Relaxed point defects in Mg7Al22O40 (Cm)

Each is one defect in a periodic cell, named by the atoms that it adds and removes. Nearby atoms may have rearranged, and its site needn't be the most stable one. Unless it was free, the lattice is the bulk crystal's, which may come from another functional.

Al in place of one O atom (Al67Mg21O119, charge +3), loosely relaxed in r2SCAN:
207
Lattice="9.8203 0 0.0034 4.9101 8.517 0.0017 -3.3578 0 23.1524" pbc="T T T"
O 1.831 -0.001 0.773
O 4.062 1.277 0.788
O 8.972 1.561 0.789
O 6.741 2.839 0.773
O 8.972 4.116 0.789
O 4.062 4.4 0.787
O 11.651 5.677 0.775
O 4.062 6.955 0.788
O 8.972 7.239 0.789
O 6.59 -0.001 0.923
O 1.679 2.838 0.924
O 6.59 5.678 0.925
Al 4.946 -0.001 1.837
Al 2.499 1.411 1.832
Al 7.408 1.426 1.832
Al 9.855 2.838 1.841
Al 2.498 4.265 1.83
Al 7.408 4.251 1.832
Al 4.945 5.677 1.839
Al 7.409 7.104 1.834
Al 12.318 7.089 1.833
O 8.217 2.839 2.844
O 3.306 5.677 2.843
O 8.218 8.516 2.847
O 8.043 -0.001 3.017
O 5.858 1.263 3.015
O 0.947 1.575 3.017
O 3.133 2.839 3.017
O 10.767 4.102 3.02
O 5.857 4.414 3.018
O 8.043 5.676 3.019
O 5.857 6.941 3.019
O 10.767 7.253 3.016
Mg 0.039 -0.001 3.556
Mg 4.95 2.837 3.558
Mg 9.86 5.679 3.56
Al 1.674 2.839 4.141
Al 6.584 5.676 4.143
Al 11.492 8.516 4.14
Mg 8.207 2.846 4.725
Mg 3.297 5.669 4.723
Mg 8.215 8.516 4.73
O 7.311 1.273 5.486
O 2.398 1.567 5.486
O 10.015 2.836 5.487
O 2.393 4.102 5.491
O 7.303 4.412 5.493
O 5.105 5.678 5.485
O 7.308 6.948 5.488
O 12.221 7.241 5.488
O 10.028 8.516 5.481
O 4.947 2.833 5.605
O 9.857 5.682 5.607
O 4.946 8.516 5.614
Al 0.855 1.433 6.485
Al 5.757 1.408 6.493
Al 3.295 2.831 6.504
Al 10.662 4.248 6.495
Al 5.752 4.266 6.493
Al 8.205 5.683 6.506
Al 5.766 7.081 6.487
Al 10.667 7.107 6.495
Al 13.106 8.516 6.484
O 4.153 1.498 7.641
O 1.649 2.826 7.632
O 4.152 4.155 7.628
O 9.062 4.36 7.629
O 6.559 5.688 7.634
O 9.064 7.017 7.643
O 11.496 8.516 7.618
O 9.08 1.324 7.656
O 6.488 2.838 7.667
O 11.398 5.677 7.669
O 4.17 7.19 7.655
O 6.478 8.516 7.681
Al 8.229 2.856 8.25
Al 3.319 5.659 8.249
Al 8.229 8.516 8.278
Al 4.923 8.516 8.822
Al 5.01 2.845 8.906
Al 9.92 5.67 8.908
Al 1.602 2.869 9.442
Al 6.512 5.645 9.444
Al 11.4 8.516 9.426
O 5.537 1.399 9.893
O 5.563 4.251 9.907
O 10.474 4.264 9.909
O 10.446 7.117 9.895
O 0.756 1.304 9.986
O 3.35 2.821 9.96
O 8.32 2.832 9.975
O 3.411 5.684 9.974
O 8.26 5.693 9.963
O 5.667 7.211 9.988
O 13.181 8.516 9.962
O 8.121 8.516 10.077
Al 4.153 1.45 11.127
Al 8.855 1.491 11.074
Al 4.057 4.253 11.116
Al 8.969 4.262 11.118
Al 3.945 7.025 11.073
Al 9.064 7.063 11.13
Al 6.469 8.516 11.139
O 2.437 1.306 12.149
O 7.348 7.208 12.15
O 7.468 1.404 12.218
O -0.122 2.824 12.163
O 4.698 2.824 12.174
O 7.439 4.235 12.197
O 2.528 4.281 12.196
O 4.787 5.691 12.165
O 9.612 5.691 12.176
O 2.558 7.111 12.217
O 9.684 8.516 12.197
Al 6.561 -0.001 12.802
Al 1.627 2.878 12.775
Al 6.537 5.637 12.776
Al 7.98 2.846 13.321
Al 3.071 5.669 13.32
Al 8.089 8.516 13.414
Al 4.748 2.854 13.949
Al 4.762 8.516 13.899
Al 9.66 5.66 13.951
O 6.516 -0.001 14.546
O 3.873 1.356 14.472
O -1.037 1.48 14.458
O 1.628 2.829 14.521
O 6.502 2.838 14.5
O 8.781 4.18 14.481
O 3.871 4.335 14.479
O 1.592 5.677 14.499
O 6.538 5.685 14.523
O 3.874 7.036 14.46
O 8.784 7.159 14.474
O 6.534 8.515 14.495
Mg -0.084 2.83 15.649
Al 2.35 1.447 15.707
Al 7.269 1.393 15.7
Al 2.362 4.239 15.699
Al 7.272 4.277 15.7
Mg 4.826 5.685 15.651
Al 2.359 7.123 15.699
Al 7.26 7.069 15.709
Mg 9.741 8.516 15.689
O -1.854 -0.001 16.702
O 3.099 -0.001 16.688
O 0.879 1.535 16.748
O 3.061 2.839 16.697
O 8.014 2.834 16.69
O 0.882 4.14 16.739
O 5.792 4.376 16.74
O 3.104 5.681 16.689
O 7.971 5.676 16.699
O 5.793 1.307 16.756
O 5.79 6.98 16.75
O 10.704 7.209 16.758
Mg -0.041 -0.001 17.451
Mg 4.873 2.844 17.458
Mg 9.784 5.672 17.459
Al 6.449 -0.001 17.961
Al 1.531 2.841 17.953
Al 6.441 5.675 17.955
Al 3.132 -0.001 18.534
Al 8.044 2.837 18.531
Al 3.134 5.679 18.53
O 4.871 0 19.099
O 7.191 1.363 19.081
O 2.279 1.477 19.073
O -0.039 2.84 19.095
O 2.279 4.203 19.072
O 7.188 4.313 19.073
O 4.871 5.676 19.097
O 7.189 7.039 19.075
O 2.281 7.154 19.079
O 0.03 -0.001 19.343
O 4.94 2.839 19.347
O 9.85 5.677 19.349
Mg -1.682 0 20.327
Al 0.739 1.389 20.346
Al 5.649 1.45 20.35
Mg 3.227 2.84 20.326
Al 5.649 4.227 20.35
Al 0.738 4.289 20.347
Mg 8.137 5.677 20.327
Al 5.649 7.127 20.347
Al 10.56 7.066 20.351
O 6.389 0 21.212
O 1.479 2.839 21.208
O 6.39 5.677 21.21
O 1.459 -0.001 21.447
O 1.459 5.677 21.449
O -0.712 1.303 21.517
O 4.197 1.535 21.519
O 6.369 2.839 21.451
O 4.197 4.142 21.519
O 9.107 4.373 21.52
O 9.107 6.981 21.521
O 4.198 7.212 21.519
Mg 3.26 0 22.116
Mg 8.17 2.838 22.118
Mg 3.26 5.678 22.117
Al -0.04 -0.001 22.65
Al 4.87 2.839 22.652
Al 9.78 5.677 22.653
Mg -3.336 -0.001 23.145
Mg 1.574 2.838 23.145
Mg 6.484 5.677 23.146

Al in place of one O atom (Al67Mg21O119, charge +5), loosely relaxed in r2SCAN:
207
Lattice="9.8203 0 0.0034 4.9101 8.517 0.0017 -3.3578 0 23.1524" pbc="T T T"
Mg 0.013 0.001 0.016
Mg 4.916 2.835 0.007
Mg 9.825 5.683 0.009
O 1.815 0.001 0.792
O 4.05 1.279 0.805
O 8.957 1.567 0.784
O 6.725 2.843 0.772
O 8.957 4.119 0.787
O 4.046 4.399 0.785
O 11.635 5.675 0.774
O 4.047 6.953 0.783
O 8.961 7.239 0.807
O 6.581 0.001 0.935
O 1.664 2.839 0.937
O 6.574 5.68 0.939
Al 4.936 0.001 1.849
Al 2.485 1.413 1.846
Al 7.398 1.428 1.834
Al 9.841 2.841 1.843
Al 2.484 4.265 1.835
Al 7.393 4.254 1.837
Al 4.931 5.678 1.841
Al 7.395 7.106 1.847
Al 12.308 7.09 1.835
O 8.203 2.842 2.836
O 3.293 5.676 2.835
O 3.297 0.001 2.852
O 8.04 0.001 3.018
O 5.853 1.264 3.02
O 0.931 1.577 3.027
O 3.119 2.84 3.025
O 10.752 4.103 3.027
O 5.842 4.416 3.025
O 8.029 5.678 3.026
O 5.842 6.942 3.029
O 10.763 7.255 3.021
Mg 4.938 2.836 3.54
Mg 9.848 5.683 3.541
Mg 0.031 0.001 3.562
Al 6.582 0.001 4.128
Al 1.661 2.839 4.136
Al 6.571 5.679 4.137
Mg 3.302 0 4.72
Mg 8.2 2.855 4.706
Mg 3.29 5.663 4.705
O 5.115 0.001 5.478
O 7.317 1.28 5.486
O 2.389 1.557 5.503
O 10 2.835 5.501
O 2.388 4.099 5.495
O 7.298 4.419 5.497
O 5.09 5.683 5.499
O 7.3 6.961 5.504
O 12.227 7.238 5.487
O 0.034 0.001 5.637
O 4.941 2.832 5.586
O 9.851 5.687 5.587
Al 8.189 0.001 6.47
Al 0.849 1.44 6.488
Al 5.759 1.415 6.464
Al 3.296 2.826 6.484
Al 5.744 4.262 6.47
Al 10.653 4.256 6.472
Al 8.206 5.692 6.486
Al 5.759 7.078 6.49
Al 10.669 7.104 6.466
O 6.597 0.001 7.609
O 4.168 1.502 7.63
O 1.641 2.816 7.65
O 6.48 2.847 7.642
O 4.155 4.135 7.613
O 9.065 4.382 7.615
O 11.39 5.671 7.643
O 9.079 7.016 7.632
O 1.56 0.001 7.721
O 9.072 1.33 7.683
O 6.552 5.701 7.651
O 4.162 7.188 7.682
Al 3.339 0.001 8.198
Al 8.216 2.887 8.176
Al 3.307 5.631 8.174
Al -0.01 0 8.811
Al 5.015 2.849 8.876
Al 9.926 5.669 8.877
Al 6.486 0.001 9.392
Al 1.606 2.887 9.446
Al 6.517 5.631 9.448
O 5.585 1.419 9.884
O 8.262 2.927 9.907
O 5.549 4.253 9.91
O 10.46 4.266 9.912
O 3.352 5.591 9.905
O 10.496 7.099 9.886
O 3.293 0.001 10.008
O 8.28 0 10.009
O 3.354 2.785 9.97
O 8.266 5.733 9.972
O 0.709 1.274 10.069
O 5.62 7.243 10.069
Al 1.784 -0.001 10.946
Al 8.735 1.63 10.952
Al 3.824 6.888 10.951
Al 4.23 1.457 11.118
Al 4.054 4.211 11.113
Al 8.964 4.307 11.115
Al 9.142 7.061 11.121
O 2.406 1.275 12.122
O 9.677 2.805 12.13
O 4.767 5.714 12.128
O 7.316 7.242 12.124
O 4.8 0 12.179
O 7.518 1.399 12.207
O 4.718 2.818 12.175
O 7.448 4.244 12.203
O 2.537 4.274 12.203
O 9.63 5.7 12.177
O 2.609 7.121 12.207
Al 6.62 0.002 12.817
Al 1.612 2.868 12.767
Al 6.522 5.65 12.769
Al 8.02 2.834 13.339
Al 3.111 5.685 13.337
Al 3.143 0 13.408
Al 4.755 2.848 13.944
Al 9.666 5.67 13.946
O 6.508 0.001 14.549
O 3.875 1.355 14.46
O -1.046 1.507 14.503
O 1.623 2.84 14.513
O 6.5 2.842 14.501
O 8.781 4.206 14.484
O 3.87 4.313 14.483
O 1.591 5.676 14.5
O 6.533 5.678 14.516
O 3.866 7.012 14.506
O 8.786 7.162 14.462
O 6.55 8.516 14.519
Al -0.155 0.003 15.144
Mg -0.107 2.875 15.64
Mg 4.804 5.643 15.643
Mg 4.841 0 15.68
Al 2.362 1.434 15.675
Al 7.26 1.429 15.683
Al 2.347 4.222 15.694
Al 7.257 4.295 15.696
Al 2.351 7.091 15.682
Al 7.273 7.083 15.678
O -1.637 0.001 16.503
O 0.765 1.373 16.557
O 5.68 7.137 16.568
O 3.113 0.001 16.689
O 3.008 2.8 16.713
O 7.993 2.865 16.698
O 3.082 5.652 16.696
O 7.921 5.717 16.714
O 5.832 1.287 16.775
O 0.865 4.113 16.753
O 5.776 4.404 16.754
O 10.742 7.232 16.777
Mg 4.861 2.839 17.458
Mg 9.772 5.68 17.46
Mg -0.032 -0.001 17.673
Al 6.361 0.001 18.033
Al 1.524 2.871 17.989
Al 6.433 5.651 17.988
Al 3.112 0.001 18.531
Al 8.025 2.836 18.538
Al 3.116 5.684 18.537
O 2.222 1.469 19.031
O 7.134 7.05 19.035
O 4.833 0.001 19.113
O 7.194 1.34 19.067
O -0.051 2.813 19.063
O 2.267 4.209 19.083
O 7.176 4.311 19.084
O 4.859 5.706 19.066
O 2.284 7.179 19.065
O 4.931 2.834 19.343
O 9.842 5.685 19.345
O 0.006 0.001 19.469
Mg 3.216 2.844 20.333
Mg 8.126 5.675 20.334
Mg -1.709 0.001 20.395
Al 0.72 1.392 20.417
Al 5.624 1.459 20.384
Al 5.641 4.217 20.369
Al 0.731 4.303 20.368
Al 5.63 7.127 20.419
Al 10.535 7.061 20.386
O 6.357 0.001 21.223
O 1.47 2.846 21.21
O 6.38 5.673 21.212
O 6.358 2.835 21.449
O 1.448 5.684 21.448
O 1.457 0.001 21.487
O 4.17 1.543 21.519
O 4.185 4.148 21.511
O 9.096 4.371 21.513
O 9.081 6.976 21.52
O -0.729 1.313 21.565
O 4.181 7.206 21.566
Mg 3.26 0.001 22.145
Mg 8.151 2.852 22.147
Mg 3.241 5.667 22.145
Al -0.055 0.001 22.697
Al 4.848 2.845 22.667
Al 9.758 5.674 22.67

Al in place of one O atom (Al67Mg21O119, charge -1), loosely relaxed in r2SCAN:
207
Lattice="9.8203 0 0.0034 4.9101 8.517 0.0017 -3.3578 0 23.1524" pbc="T T T"
Mg 0.02 0.001 0.012
Mg 4.928 2.841 0.011
Mg 9.838 5.68 0.013
O 1.831 0.001 0.77
O 4.057 1.275 0.787
O 8.967 1.567 0.787
O 6.741 2.84 0.769
O 8.967 4.114 0.787
O 4.056 4.407 0.784
O 11.651 5.68 0.771
O 4.057 6.954 0.786
O 8.966 7.245 0.788
O 6.586 0.001 0.908
O 1.676 2.841 0.905
O 6.586 5.679 0.907
Al 4.943 0.001 1.847
Al 2.493 1.417 1.839
Al 7.403 1.425 1.839
Al 9.855 2.84 1.848
Al 2.494 4.265 1.838
Al 7.404 4.254 1.839
Al 4.945 5.679 1.846
Al 7.404 7.103 1.841
Al 12.313 7.094 1.841
O 3.302 0.001 2.846
O 8.214 2.838 2.845
O 3.304 5.68 2.844
O 8.04 0.001 2.986
O 5.852 1.266 2.985
O 0.944 1.576 2.985
O 3.134 2.842 2.984
O 10.764 4.106 2.987
O 5.853 4.412 2.983
O 8.044 5.678 2.985
O 5.855 6.942 2.988
O 10.761 7.252 2.985
Mg 0.037 0 3.576
Mg 4.948 2.839 3.583
Mg 9.858 5.679 3.585
Al 6.574 -0.001 4.155
Al 1.674 2.844 4.156
Al 6.584 5.672 4.157
Mg 8.22 2.823 4.752
Mg 3.309 5.69 4.752
Mg 8.193 8.515 4.755
O 7.291 1.257 5.428
O 2.396 1.589 5.429
O 10.039 2.844 5.428
O 2.4 4.115 5.42
O 7.311 4.398 5.416
O 5.129 5.668 5.426
O 7.305 6.926 5.433
O 12.198 7.256 5.425
O 10.014 8.516 5.421
O 4.951 2.835 5.572
O 9.86 5.677 5.573
O 4.948 8.516 5.556
Al 0.851 1.429 6.499
Al 5.748 1.401 6.492
Al 3.296 2.851 6.498
Al 5.77 4.257 6.49
Al 10.679 4.255 6.494
Al 8.206 5.661 6.498
Al 5.759 7.082 6.506
Al 10.658 7.111 6.493
Al 13.111 8.513 6.497
O 9.053 1.347 7.54
O 1.688 2.887 7.542
O 6.602 5.617 7.538
O 4.132 7.161 7.525
O 11.445 8.514 7.544
O 1.595 0.003 7.564
O 4.144 1.5 7.578
O 6.497 2.821 7.622
O 4.161 4.179 7.573
O 9.071 4.331 7.574
O 11.407 5.69 7.624
O 9.055 7.013 7.58
Al 8.256 2.823 8.288
Al 3.349 5.689 8.286
Al 8.208 8.514 8.281
Al 5.018 2.83 8.921
Al 9.929 5.683 8.922
Al 0.078 0.004 8.958
Al 6.475 -0.001 9.392
Al 1.619 2.922 9.394
Al 6.535 5.584 9.394
O 5.652 7.024 9.625
O 0.745 1.481 9.677
O 8.194 0.005 9.768
O 5.555 1.407 9.859
O 3.357 2.825 9.902
O 5.562 4.221 9.868
O 10.473 4.29 9.867
O 8.273 5.685 9.905
O 10.469 7.106 9.862
O 8.279 2.868 10.007
O 3.367 5.641 10.006
O 8.297 8.515 10.004
Al 4.092 1.379 11.09
Al 8.93 1.476 11.116
Al 3.974 4.176 11.129
Al 8.892 4.331 11.131
Al 4.038 7.017 11.109
Al 9.015 7.132 11.097
Al 5.882 8.49 11.899
O 4.686 2.755 12.132
O 9.618 5.749 12.133
O 4.835 0.006 12.213
O 2.511 1.268 12.185
O 7.457 1.44 12.25
O 9.551 3.035 12.237
O 2.42 4.126 12.247
O 7.342 4.403 12.249
O 2.566 7.095 12.249
O 7.471 7.254 12.192
O 4.619 5.442 12.251
Al 6.596 0.005 12.804
Al 1.463 2.677 12.798
Al 6.353 5.875 12.789
Al 7.933 2.925 13.279
Al 3.022 5.597 13.278
Al 3.236 0.003 13.421
Al 4.729 2.868 13.886
Al 9.637 5.656 13.888
Al -0.1 0.002 14.015
O 3.924 1.378 14.53
O 6.472 2.875 14.53
O 8.758 4.216 14.535
O 3.843 4.302 14.54
O 1.563 5.649 14.529
O 8.837 7.145 14.538
O 6.505 0.003 14.582
O -1.101 1.494 14.587
O 1.613 2.799 14.591
O 6.527 5.722 14.591
O 3.81 7.032 14.589
O 1.783 0.005 14.736
Mg 4.84 0.004 15.699
Al 2.374 1.435 15.737
Al 7.257 1.408 15.692
Mg -0.106 2.827 15.658
Al 2.336 4.22 15.676
Al 7.245 4.305 15.674
Mg 4.807 5.696 15.656
Al 2.347 7.117 15.69
Al 7.283 7.086 15.734
O 7.991 2.866 16.743
O 3.082 5.659 16.742
O -1.876 0.004 16.771
O 3.17 0.004 16.808
O 5.801 1.308 16.805
O 0.883 1.543 16.821
O 3.043 2.841 16.766
O 0.874 4.131 16.787
O 5.784 4.393 16.788
O 7.954 5.682 16.767
O 5.795 6.981 16.821
O 10.712 7.216 16.807
Mg -0.051 0.003 17.444
Mg 4.868 2.849 17.434
Mg 9.778 5.675 17.437
Al 6.466 0.003 17.957
Al 1.537 2.844 17.954
Al 6.448 5.68 17.953
Al 8.035 2.848 18.536
Al 3.125 5.677 18.534
Al 3.143 0.004 18.58
O 7.192 1.374 19.129
O 2.277 1.476 19.14
O -0.046 2.848 19.147
O 2.271 4.208 19.123
O 7.181 4.316 19.124
O 4.864 5.677 19.148
O 7.187 7.048 19.141
O 2.282 7.15 19.128
O 4.885 0.003 19.168
O 0.024 0.003 19.358
O 4.933 2.841 19.352
O 9.844 5.683 19.354
Mg -1.685 0.003 20.335
Al 0.738 1.398 20.347
Al 5.651 1.447 20.347
Mg 3.222 2.844 20.334
Al 5.645 4.236 20.344
Al 0.734 4.288 20.343
Mg 8.132 5.68 20.336
Al 5.648 7.125 20.348
Al 10.561 7.077 20.349
O 6.394 0.003 21.246
O 1.475 2.846 21.24
O 6.385 5.678 21.242
O 1.452 0.003 21.466
O -0.713 1.305 21.53
O 4.196 1.539 21.528
O 6.36 2.843 21.462
O 4.194 4.142 21.528
O 9.103 4.38 21.529
O 1.45 5.68 21.461
O 9.106 6.983 21.531
O 4.196 7.217 21.531
Mg 3.257 0.003 22.11
Mg 8.165 2.842 22.108
Mg 3.255 5.68 22.106
Al -0.041 0.002 22.656
Al 4.869 2.841 22.656
Al 9.779 5.681 22.658

Al in place of one O atom (Al67Mg21O119, charge -3), loosely relaxed in r2SCAN:
207
Lattice="9.8203 0 0.0034 4.9101 8.517 0.0017 -3.3578 0 23.1524" pbc="T T T"
Mg 9.741 0.001 0.049
O 1.756 0.001 0.716
O 3.94 1.26 0.684
O 8.935 1.65 0.659
O 6.696 2.862 0.692
O 8.932 4.147 0.678
O 4.022 4.373 0.677
O 11.606 5.657 0.694
O 4.024 6.871 0.66
O 8.849 7.259 0.687
O 6.455 0.002 0.8
O 1.635 2.854 0.847
O 6.543 5.665 0.849
Al 4.825 0.001 1.721
Al 2.444 1.448 1.806
Al 7.321 1.471 1.774
Al 9.818 2.863 1.832
Al 2.481 4.229 1.794
Al 7.391 4.291 1.795
Al 4.907 5.656 1.831
Al 12.229 7.047 1.779
Al 7.352 7.071 1.808
O 8.208 2.994 2.767
O 3.297 5.528 2.765
O 3.124 0 2.874
O 5.551 1.275 2.863
O 3.152 2.844 2.924
O 8.06 5.676 2.926
O 10.461 7.238 2.862
O 1.007 1.671 2.953
O 10.772 4.13 2.953
O 5.86 4.387 2.951
O 5.912 6.848 2.957
Al 8.511 0.005 3.258
Mg 4.915 2.896 3.648
Mg 9.823 5.62 3.65
Mg 0.989 0.002 3.917
Al 11.242 8.515 3.927
Al 1.738 2.907 4.165
Al 6.646 5.611 4.167
Mg 8.3 2.636 4.683
Mg 3.389 5.88 4.683
Mg 3.538 0 4.823
O 2.525 1.571 5.43
O 2.518 4.13 5.421
O 7.427 4.386 5.422
O 7.435 6.946 5.433
O 10.161 2.848 5.465
O 5.249 5.668 5.465
O 10.246 8.516 5.496
Al 8.368 0.002 5.6
O 5.087 2.809 5.628
O 9.997 5.706 5.629
O 0.366 -0.001 5.796
O 7.618 1.533 6.133
O 12.525 6.989 6.128
Al 3.421 2.882 6.526
Al 5.869 4.261 6.536
Al 10.779 4.255 6.537
Al 8.331 5.634 6.526
Al 1.003 1.456 6.648
Al 5.933 1.405 6.695
Al 5.912 7.059 6.65
Al 10.845 7.111 6.696
O 4.234 1.554 7.648
O 1.827 2.877 7.61
O 4.241 4.218 7.601
O 9.152 4.297 7.601
O 6.736 5.639 7.611
O 9.145 6.96 7.65
O 6.331 -0.001 7.821
O 6.505 2.93 7.801
O 11.418 5.587 7.802
O 4.548 7.101 7.85
O 6.742 8.516 7.76
O 9.462 1.413 7.853
Al 8.328 2.735 8.218
Al 3.42 5.777 8.223
Al 8.435 8.516 8.346
Al 5.084 2.871 8.995
Al 9.994 5.644 8.995
Al 5.166 8.516 8.957
Al 1.616 2.813 9.451
Al 6.527 5.701 9.453
Al 11.42 8.516 9.558
O 5.592 1.449 10.002
O 8.324 2.805 9.996
O 3.381 2.854 9.96
O 10.492 4.21 9.956
O 5.58 4.306 9.955
O 3.413 5.709 9.999
O 8.291 5.661 9.961
O 10.502 7.067 10.003
O 13.204 8.516 9.99
O 0.781 1.395 10.064
O 5.69 7.12 10.065
O 8.371 8.516 10.076
Al 4.077 1.431 11.125
Al 8.997 1.413 11.087
Al 8.949 4.22 11.078
Al 4.039 4.295 11.078
Al 4.087 7.103 11.087
Al 8.988 7.083 11.126
O -0.187 0 12.178
O 7.436 1.424 12.238
O 9.655 2.836 12.25
O 4.719 2.868 12.158
O 7.421 4.244 12.223
O 2.512 4.272 12.222
O 9.629 5.648 12.16
O 4.745 5.681 12.249
O 2.526 7.092 12.237
O 2.548 1.417 12.256
O 7.459 7.098 12.257
O 9.685 8.516 12.277
Al 1.615 2.838 12.724
Al 6.525 5.679 12.726
Al 6.545 0 12.757
Al 7.955 2.836 13.247
Al 3.044 5.681 13.246
Al 3.062 -0.001 13.262
Al -0.209 0 13.901
Al 4.697 2.845 13.888
Al 9.607 5.671 13.89
O 1.564 0 14.523
O 6.497 0 14.548
O 3.842 1.372 14.524
O -1.077 1.471 14.52
O 1.578 2.84 14.525
O 6.465 2.839 14.519
O 8.738 4.203 14.512
O 3.828 4.315 14.511
O 1.555 5.678 14.518
O 6.489 5.677 14.527
O 3.833 7.046 14.522
O 8.752 7.146 14.525
Mg 4.782 0 15.618
Al 2.312 1.443 15.636
Al 7.222 1.398 15.646
Mg -0.133 2.839 15.608
Al 2.306 4.237 15.632
Al 7.216 4.28 15.634
Mg 4.778 5.678 15.61
Al 2.312 7.12 15.644
Al 7.222 7.074 15.638
O -1.916 0.001 16.715
O 3.058 0 16.692
O 5.749 1.3 16.743
O 0.838 1.539 16.732
O 2.991 2.841 16.705
O 7.964 2.841 16.694
O 0.836 4.138 16.732
O 5.746 4.379 16.733
O 3.053 5.678 16.692
O 7.901 5.677 16.706
O 5.749 6.978 16.734
O 10.659 7.217 16.744
Mg -0.091 0.001 17.38
Mg 4.815 2.841 17.379
Mg 9.725 5.678 17.381
Al 6.399 0.001 17.906
Al 1.491 2.838 17.895
Al 6.401 5.68 17.897
Al 3.078 0 18.491
Al 7.982 2.839 18.494
Al 3.071 5.679 18.493
O 4.815 0.001 19.08
O 7.128 1.366 19.063
O 2.219 1.471 19.055
O -0.096 2.838 19.066
O 2.219 4.202 19.051
O 7.129 4.317 19.052
O 4.814 5.681 19.068
O 7.129 7.048 19.057
O 2.217 7.153 19.061
O -0.042 0.001 19.283
O 4.874 2.839 19.281
O 9.784 5.679 19.283
Mg -1.76 0.001 20.281
Al 0.671 1.39 20.294
Al 5.59 1.45 20.308
Mg 3.165 2.841 20.279
Al 5.587 4.237 20.288
Al 0.677 4.282 20.288
Mg 8.075 5.678 20.281
Al 5.581 7.128 20.296
Al 10.5 7.068 20.309
O 6.322 0.001 21.203
O 1.417 2.832 21.173
O 6.327 5.687 21.174
O 1.378 0.001 21.384
O -0.794 1.308 21.441
O 6.312 2.856 21.36
O 4.132 4.153 21.441
O 9.042 4.365 21.443
O 1.402 5.663 21.359
O 4.116 7.21 21.442
O 4.133 1.549 21.454
O 9.044 6.97 21.456
Mg 3.197 0.001 22.037
Mg 8.097 2.842 22.076
Mg 3.187 5.676 22.075
Al -0.16 0.001 22.602
Al 4.829 2.871 22.609
Al 9.738 5.649 22.611
Mg 1.525 2.81 23.124
Mg 6.436 5.709 23.126
